Relaxed crystal structures

AcOI (P4/nmm), relaxed in r2SCAN+D4:
{"group": "P4/nmm", "origin": 2, "cell": {"a": 4.301, "c": 9.015}, "sites": [["Ac", "2c", 0.25, 0.25, 0.1376], ["O", "2a", 0.75, 0.25, 0], ["I", "2c", 0.25, 0.25, 0.6566]]}

ScOF (R-3m), relaxed in r2SCAN+D4:
{"group": "R-3m", "cell": {"a": 3.543, "c": 17.771}, "sites": [["Sc", "6c", 0, 0, 0.2599], ["O", "6c", 0, 0, 0.3782], ["F", "6c", 0, 0, 0.1295]]}

YOF (P-3m1), relaxed in r2SCAN+D4:
{"group": "P-3m1", "cell": {"a": 3.736, "c": 13.662}, "sites": [["F", "2d", "1/3", "2/3", 0.0504], ["Y", "2d", "2/3", "1/3", 0.1287], ["O", "2c", 0, 0, 0.1712], ["O", "2d", "2/3", "1/3", 0.2946], ["Y", "2c", 0, 0, 0.3374], ["F", "2d", "1/3", "2/3", 0.4178]]}
